Relaxed structures from a DFT study of the reaction C2H2(g) → C2H2* (addition to dangling bonds; one C atom bonds to each site) at the two atoms of the upper terrace's last dimer (bare Si and bare Si) on otherwise H-covered Si(001)-2×1 with rebonded SB steps

They can include metastable forms and reference structures, such as a clean host or a free molecule. Learned potentials proposed many of the starting structures, and made any amorphous part.

A slab (C2H92Si204), relaxed in r2SCAN+rVV10 with the first 128 atoms held:
298
Lattice="15.3748 0 0 0 30.7495 0 0 0 25" pbc="T T F"
H 1.922 0.789 6
H 5.766 0.789 6
H 9.609 0.789 6
H 13.453 0.789 6
H 1.922 3.055 6
H 5.766 3.055 6
H 9.609 3.055 6
H 13.453 3.055 6
H 1.922 4.633 6
H 5.766 4.633 6
H 9.609 4.633 6
H 13.453 4.633 6
H 1.922 6.899 6
H 5.766 6.899 6
H 9.609 6.899 6
H 13.453 6.899 6
H 1.922 8.476 6
H 5.766 8.476 6
H 9.609 8.476 6
H 13.453 8.476 6
H 1.922 10.742 6
H 5.766 10.742 6
H 9.609 10.742 6
H 13.453 10.742 6
H 1.922 12.32 6
H 5.766 12.32 6
H 9.609 12.32 6
H 13.453 12.32 6
H 1.922 14.586 6
H 5.766 14.586 6
H 9.609 14.586 6
H 13.453 14.586 6
H 1.922 16.164 6
H 5.766 16.164 6
H 9.609 16.164 6
H 13.453 16.164 6
H 1.922 18.43 6
H 5.766 18.43 6
H 9.609 18.43 6
H 13.453 18.43 6
H 1.922 20.007 6
H 5.766 20.007 6
H 9.609 20.007 6
H 13.453 20.007 6
H 1.922 22.273 6
H 5.766 22.273 6
H 9.609 22.273 6
H 13.453 22.273 6
H 1.922 23.851 6
H 5.766 23.851 6
H 9.609 23.851 6
H 13.453 23.851 6
H 1.922 26.117 6
H 5.766 26.117 6
H 9.609 26.117 6
H 13.453 26.117 6
H 1.922 27.695 6
H 5.766 27.695 6
H 9.609 27.695 6
H 13.453 27.695 6
H 1.922 29.961 6
H 5.766 29.961 6
H 9.609 29.961 6
H 13.453 29.961 6
Si 1.922 1.922 6.968
Si 5.766 1.922 6.968
Si 9.609 1.922 6.968
Si 13.453 1.922 6.968
Si 1.922 5.766 6.968
Si 5.766 5.766 6.968
Si 9.609 5.766 6.968
Si 13.453 5.766 6.968
Si 1.922 9.609 6.968
Si 5.766 9.609 6.968
Si 9.609 9.609 6.968
Si 13.453 9.609 6.968
Si 1.922 13.453 6.968
Si 5.766 13.453 6.968
Si 9.609 13.453 6.968
Si 13.453 13.453 6.968
Si 1.922 17.297 6.968
Si 5.766 17.297 6.968
Si 9.609 17.297 6.968
Si 13.453 17.297 6.968
Si 1.922 21.14 6.968
Si 5.766 21.14 6.968
Si 9.609 21.14 6.968
Si 13.453 21.14 6.968
Si 1.922 24.984 6.968
Si 5.766 24.984 6.968
Si 9.609 24.984 6.968
Si 13.453 24.984 6.968
Si 1.922 28.828 6.968
Si 5.766 28.828 6.968
Si 9.609 28.828 6.968
Si 13.453 28.828 6.968
Si 0 1.922 8.327
Si 3.844 1.922 8.327
Si 7.687 1.922 8.327
Si 11.531 1.922 8.327
Si 0 5.766 8.327
Si 3.844 5.766 8.327
Si 7.687 5.766 8.327
Si 11.531 5.766 8.327
Si 0 9.609 8.327
Si 3.844 9.609 8.327
Si 7.687 9.609 8.327
Si 11.531 9.609 8.327
Si 0 13.453 8.327
Si 3.844 13.453 8.327
Si 7.687 13.453 8.327
Si 11.531 13.453 8.327
Si 0 17.297 8.327
Si 3.844 17.297 8.327
Si 7.687 17.297 8.327
Si 11.531 17.297 8.327
Si 0 21.14 8.327
Si 3.844 21.14 8.327
Si 7.687 21.14 8.327
Si 11.531 21.14 8.327
Si 0 24.984 8.327
Si 3.844 24.984 8.327
Si 7.687 24.984 8.327
Si 11.531 24.984 8.327
Si 0 28.828 8.327
Si 3.844 28.828 8.327
Si 7.687 28.828 8.327
Si 11.531 28.828 8.327
Si 0 3.843 9.629
Si 3.843 3.843 9.629
Si 7.688 3.843 9.63
Si 11.532 3.843 9.629
Si 3.848 11.524 9.608
Si 7.67 11.534 9.63
Si 11.52 11.54 9.64
Si 15.346 11.524 9.609
Si 3.864 26.91 9.616
Si 7.668 26.911 9.616
Si 11.551 26.911 9.616
Si 15.355 26.91 9.616
Si 3.871 15.377 9.671
Si 7.666 15.376 9.673
Si 11.567 15.377 9.668
Si 15.348 15.379 9.671
Si 3.875 19.221 9.704
Si 7.662 19.219 9.711
Si 11.572 19.221 9.706
Si 15.348 19.221 9.706
Si 3.87 23.056 9.669
Si 7.663 23.057 9.668
Si 11.557 23.057 9.669
Si 15.351 23.057 9.669
Si 0 7.714 9.788
Si 3.839 7.713 9.786
Si 7.685 7.715 9.789
Si 11.539 7.714 9.787
Si 3.846 30.719 9.795
Si 7.686 30.719 9.795
Si 11.533 30.719 9.795
Si 15.373 30.719 9.795
Si 1.922 3.84 10.944
Si 5.765 3.837 10.943
Si 9.61 3.844 10.943
Si 13.454 3.84 10.944
Si 1.91 11.491 10.866
Si 5.75 11.561 10.942
Si 9.582 11.565 10.944
Si 13.447 11.572 10.949
Si 9.621 15.398 10.947
Si 1.922 26.939 10.869
Si 9.609 26.942 10.869
Si 1.922 15.378 10.954
Si 1.925 19.217 11.004
Si 9.622 19.228 11.002
Si 1.923 23.055 10.953
Si 9.61 23.06 10.951
Si 5.766 26.855 10.958
Si 13.453 26.857 10.958
Si 5.769 15.418 11.079
Si 13.456 15.422 11.085
Si 5.767 23.007 11.074
Si 13.455 23.01 11.073
Si 1.92 7.751 11.229
Si 5.756 7.757 11.227
Si 9.615 7.754 11.218
Si 13.46 7.767 11.235
Si 5.762 19.222 11.158
Si 13.464 19.223 11.164
Si 1.922 30.677 11.234
Si 5.766 30.656 11.246
Si 9.609 30.679 11.234
Si 13.453 30.657 11.245
Si 1.905 13.387 12.157
Si 1.923 25.042 12.161
Si 9.61 25.045 12.16
Si 5.721 13.441 12.328
Si 13.449 13.449 12.337
Si 9.622 13.503 12.314
Si 1.924 17.267 12.303
Si 9.639 17.28 12.301
Si 1.925 21.166 12.303
Si 9.615 21.174 12.301
Si 5.767 24.965 12.338
Si 13.453 24.967 12.339
Si 1.922 2.007 12.428
Si 5.766 2 12.427
Si 9.61 2.01 12.427
Si 13.453 2.001 12.427
Si 1.921 5.674 12.427
Si 5.763 5.676 12.423
Si 9.611 5.679 12.425
Si 13.455 5.68 12.423
Si 1.916 9.839 12.518
Si 5.74 9.844 12.529
Si 9.633 9.835 12.514
Si 13.464 9.859 12.539
Si 5.758 17.282 12.534
Si 13.462 17.287 12.546
Si 1.922 28.586 12.526
Si 9.609 28.589 12.526
Si 5.77 21.159 12.554
Si 13.456 21.165 12.554
Si 5.766 28.555 12.56
Si 13.453 28.557 12.56
Si -0.001 2.636 13.641
Si 3.845 2.635 13.641
Si 7.687 2.64 13.64
Si 11.533 2.639 13.641
Si -0.001 5.047 13.641
Si 3.844 5.046 13.641
Si 7.687 5.052 13.638
Si 11.534 5.05 13.639
Si 7.623 12.981 13.632
Si 0.055 13.125 13.569
Si 3.754 13.113 13.565
Si 0.063 25.301 13.567
Si 3.783 25.301 13.566
Si 7.751 25.299 13.567
Si 11.468 25.305 13.567
Si 7.699 10.52 13.703
Si 0.022 10.625 13.731
Si 3.812 10.616 13.729
Si 11.539 10.599 13.732
Si 11.52 13.086 13.652
Si 0.024 27.8 13.737
Si 3.821 27.8 13.737
Si 7.712 27.799 13.737
Si 11.507 27.803 13.736
Si 0.117 17.18 13.801
Si 3.733 17.18 13.796
Si 7.789 17.172 13.766
Si 11.449 17.187 13.814
Si 7.809 21.242 13.801
Si 0.118 21.254 13.802
Si 3.732 21.253 13.801
Si 11.419 21.262 13.804
Si 8.743 14.942 14.325
Si 0.717 15.065 14.891
Si 3.136 15.063 14.887
Si 0.714 23.367 14.899
Si 3.135 23.367 14.899
Si 8.401 23.361 14.898
Si 10.821 23.372 14.899
H 0 2.11 15.039
H 3.844 2.11 15.039
H 7.689 2.117 15.039
H 11.531 2.115 15.039
H -0.001 5.574 15.038
H 3.846 5.574 15.038
H 7.686 5.58 15.034
H 11.533 5.578 15.036
Si 0.718 19.216 14.979
Si 3.133 19.215 14.977
Si 8.424 19.194 14.963
Si 10.837 19.22 14.973
H 0.033 10.125 15.137
H 3.805 10.117 15.136
H 7.698 10.062 15.123
H 11.519 10.077 15.131
Si 11.297 15.078 15.083
H 0.04 28.293 15.146
H 3.805 28.292 15.146
H 7.727 28.292 15.146
H 11.492 28.295 15.145
H 0.273 15.066 16.316
H 3.618 15.057 16.301
H 0.231 23.367 16.313
H 3.619 23.367 16.312
H 7.915 23.363 16.311
H 11.307 23.373 16.312
H 0.226 19.216 16.39
H 3.628 19.214 16.387
H 7.916 19.182 16.367
H 11.315 19.226 16.388
C 12.455 15.112 16.537
C 11.184 15.2 16.912
H 13.399 15.065 17.075
H 10.64 15.255 17.85

A slab (C2H92Si204), relaxed in r2SCAN+rVV10 with the first 128 atoms held:
298
Lattice="15.3748 0 0 0 30.7495 0 0 0 25" pbc="T T F"
H 1.922 0.789 6
H 5.766 0.789 6
H 9.609 0.789 6
H 13.453 0.789 6
H 1.922 3.055 6
H 5.766 3.055 6
H 9.609 3.055 6
H 13.453 3.055 6
H 1.922 4.633 6
H 5.766 4.633 6
H 9.609 4.633 6
H 13.453 4.633 6
H 1.922 6.899 6
H 5.766 6.899 6
H 9.609 6.899 6
H 13.453 6.899 6
H 1.922 8.476 6
H 5.766 8.476 6
H 9.609 8.476 6
H 13.453 8.476 6
H 1.922 10.742 6
H 5.766 10.742 6
H 9.609 10.742 6
H 13.453 10.742 6
H 1.922 12.32 6
H 5.766 12.32 6
H 9.609 12.32 6
H 13.453 12.32 6
H 1.922 14.586 6
H 5.766 14.586 6
H 9.609 14.586 6
H 13.453 14.586 6
H 1.922 16.164 6
H 5.766 16.164 6
H 9.609 16.164 6
H 13.453 16.164 6
H 1.922 18.43 6
H 5.766 18.43 6
H 9.609 18.43 6
H 13.453 18.43 6
H 1.922 20.007 6
H 5.766 20.007 6
H 9.609 20.007 6
H 13.453 20.007 6
H 1.922 22.273 6
H 5.766 22.273 6
H 9.609 22.273 6
H 13.453 22.273 6
H 1.922 23.851 6
H 5.766 23.851 6
H 9.609 23.851 6
H 13.453 23.851 6
H 1.922 26.117 6
H 5.766 26.117 6
H 9.609 26.117 6
H 13.453 26.117 6
H 1.922 27.695 6
H 5.766 27.695 6
H 9.609 27.695 6
H 13.453 27.695 6
H 1.922 29.961 6
H 5.766 29.961 6
H 9.609 29.961 6
H 13.453 29.961 6
Si 1.922 1.922 6.968
Si 5.766 1.922 6.968
Si 9.609 1.922 6.968
Si 13.453 1.922 6.968
Si 1.922 5.766 6.968
Si 5.766 5.766 6.968
Si 9.609 5.766 6.968
Si 13.453 5.766 6.968
Si 1.922 9.609 6.968
Si 5.766 9.609 6.968
Si 9.609 9.609 6.968
Si 13.453 9.609 6.968
Si 1.922 13.453 6.968
Si 5.766 13.453 6.968
Si 9.609 13.453 6.968
Si 13.453 13.453 6.968
Si 1.922 17.297 6.968
Si 5.766 17.297 6.968
Si 9.609 17.297 6.968
Si 13.453 17.297 6.968
Si 1.922 21.14 6.968
Si 5.766 21.14 6.968
Si 9.609 21.14 6.968
Si 13.453 21.14 6.968
Si 1.922 24.984 6.968
Si 5.766 24.984 6.968
Si 9.609 24.984 6.968
Si 13.453 24.984 6.968
Si 1.922 28.828 6.968
Si 5.766 28.828 6.968
Si 9.609 28.828 6.968
Si 13.453 28.828 6.968
Si 0 1.922 8.327
Si 3.844 1.922 8.327
Si 7.687 1.922 8.327
Si 11.531 1.922 8.327
Si 0 5.766 8.327
Si 3.844 5.766 8.327
Si 7.687 5.766 8.327
Si 11.531 5.766 8.327
Si 0 9.609 8.327
Si 3.844 9.609 8.327
Si 7.687 9.609 8.327
Si 11.531 9.609 8.327
Si 0 13.453 8.327
Si 3.844 13.453 8.327
Si 7.687 13.453 8.327
Si 11.531 13.453 8.327
Si 0 17.297 8.327
Si 3.844 17.297 8.327
Si 7.687 17.297 8.327
Si 11.531 17.297 8.327
Si 0 21.14 8.327
Si 3.844 21.14 8.327
Si 7.687 21.14 8.327
Si 11.531 21.14 8.327
Si 0 24.984 8.327
Si 3.844 24.984 8.327
Si 7.687 24.984 8.327
Si 11.531 24.984 8.327
Si 0 28.828 8.327
Si 3.844 28.828 8.327
Si 7.687 28.828 8.327
Si 11.531 28.828 8.327
Si 0 3.844 9.63
Si 3.843 3.844 9.63
Si 7.688 3.844 9.63
Si 11.531 3.844 9.63
Si 3.862 11.526 9.614
Si 7.672 11.528 9.619
Si 11.548 11.528 9.618
Si 15.355 11.526 9.614
Si 3.863 26.911 9.616
Si 7.668 26.911 9.616
Si 11.551 26.911 9.616
Si 15.355 26.911 9.616
Si 3.867 15.38 9.668
Si 7.663 15.38 9.669
Si 11.553 15.38 9.67
Si 15.348 15.38 9.669
Si 3.877 19.219 9.71
Si 7.657 19.218 9.712
Si 11.565 19.219 9.71
Si 15.343 19.22 9.709
Si 3.869 23.056 9.669
Si 7.663 23.057 9.669
Si 11.556 23.057 9.669
Si 15.35 23.056 9.669
Si 3.845 7.717 9.793
Si 7.685 7.717 9.794
Si 11.533 7.718 9.794
Si 15.373 7.717 9.793
Si 3.846 30.719 9.795
Si 7.685 30.719 9.794
Si 11.533 30.719 9.794
Si 15.373 30.719 9.794
Si 1.922 3.843 10.944
Si 5.765 3.843 10.944
Si 9.609 3.843 10.944
Si 13.453 3.843 10.944
Si 1.921 11.496 10.868
Si 9.611 11.505 10.882
Si 1.922 26.94 10.869
Si 9.609 26.94 10.869
Si 5.764 11.575 10.954
Si 13.454 11.578 10.955
Si 1.921 15.381 10.952
Si 9.607 15.381 10.958
Si 1.922 19.219 11.005
Si 9.611 19.22 11.008
Si 1.922 23.056 10.953
Si 9.609 23.057 10.953
Si 5.766 26.857 10.958
Si 13.453 26.857 10.958
Si 5.765 15.429 11.071
Si 13.451 15.427 11.073
Si 5.766 23.009 11.073
Si 13.453 23.009 11.073
Si 1.921 7.756 11.233
Si 5.764 7.774 11.243
Si 9.609 7.757 11.233
Si 13.454 7.776 11.243
Si 5.765 19.221 11.172
Si 13.456 19.221 11.17
Si 1.922 30.679 11.234
Si 5.766 30.659 11.245
Si 9.609 30.679 11.234
Si 13.453 30.659 11.245
Si 1.92 13.393 12.16
Si 9.618 13.408 12.188
Si 1.922 25.043 12.161
Si 9.609 25.044 12.161
Si 5.753 13.468 12.33
Si 13.453 13.467 12.335
Si 1.921 17.269 12.303
Si 9.614 17.267 12.308
Si 1.922 21.168 12.304
Si 9.61 21.17 12.304
Si 5.766 24.967 12.338
Si 13.453 24.967 12.338
Si 1.922 2.009 12.428
Si 5.766 2.003 12.426
Si 9.609 2.01 12.428
Si 13.453 2.003 12.426
Si 1.922 5.677 12.428
Si 5.765 5.683 12.426
Si 9.609 5.677 12.428
Si 13.453 5.683 12.426
Si 1.921 9.847 12.524
Si 9.611 9.845 12.526
Si 13.454 17.277 12.55
Si 1.922 28.588 12.525
Si 9.609 28.588 12.525
Si 5.762 9.874 12.556
Si 13.455 9.875 12.555
Si 5.76 17.274 12.551
Si 5.766 21.165 12.556
Si 13.452 21.165 12.555
Si 5.766 28.557 12.559
Si 13.453 28.558 12.559
Si 3.845 2.638 13.641
Si 7.686 2.638 13.641
Si 11.533 2.638 13.641
Si 15.373 2.638 13.641
Si 3.845 5.049 13.641
Si 7.686 5.049 13.641
Si 11.533 5.049 13.641
Si 15.373 5.049 13.641
Si 0.061 13.132 13.564
Si 3.776 13.131 13.567
Si 7.728 13.116 13.558
Si 11.485 13.121 13.585
Si 0.062 25.303 13.567
Si 3.781 25.303 13.567
Si 7.75 25.303 13.567
Si 11.469 25.304 13.567
Si 0.023 10.633 13.735
Si 3.818 10.632 13.735
Si 7.707 10.622 13.734
Si 11.512 10.626 13.735
Si 0.024 27.802 13.736
Si 3.82 27.802 13.736
Si 7.711 27.802 13.736
Si 11.507 27.802 13.736
Si 0.114 17.183 13.8
Si 3.726 17.181 13.803
Si 7.793 17.183 13.798
Si 11.425 17.184 13.802
Si 0.115 21.257 13.803
Si 3.728 21.256 13.803
Si 7.804 21.256 13.804
Si 11.415 21.256 13.805
Si 8.405 15.061 14.826
Si 0.709 15.068 14.895
Si 3.131 15.067 14.899
Si 10.81 15.065 14.908
Si 0.711 23.37 14.9
Si 3.132 23.37 14.9
Si 8.4 23.37 14.901
Si 10.82 23.371 14.9
H -0.001 2.112 15.039
H 3.844 2.112 15.039
H 7.687 2.112 15.039
H 11.532 2.112 15.039
H -0.001 5.575 15.039
H 3.845 5.575 15.039
H 7.687 5.576 15.039
H 11.532 5.576 15.039
Si 0.714 19.219 14.979
Si 3.128 19.219 14.98
Si 8.404 19.218 14.98
Si 10.819 19.218 14.98
H 0.038 10.142 15.144
H 3.804 10.141 15.145
H 7.72 10.14 15.146
H 11.5 10.131 15.143
H 0.04 28.293 15.146
H 3.804 28.293 15.146
H 7.727 28.293 15.146
H 11.491 28.294 15.146
H 0.225 15.068 16.31
H 3.612 15.067 16.313
H 0.227 23.369 16.313
H 3.616 23.369 16.314
H 7.915 23.37 16.314
H 11.305 23.371 16.314
H 0.22 19.217 16.389
H 3.622 19.217 16.39
H 7.91 19.215 16.39
H 11.311 19.218 16.39
C 11.301 15.103 16.726
H 12.358 15.092 16.994
C 10.373 15.167 17.642
H 9.292 15.19 17.699
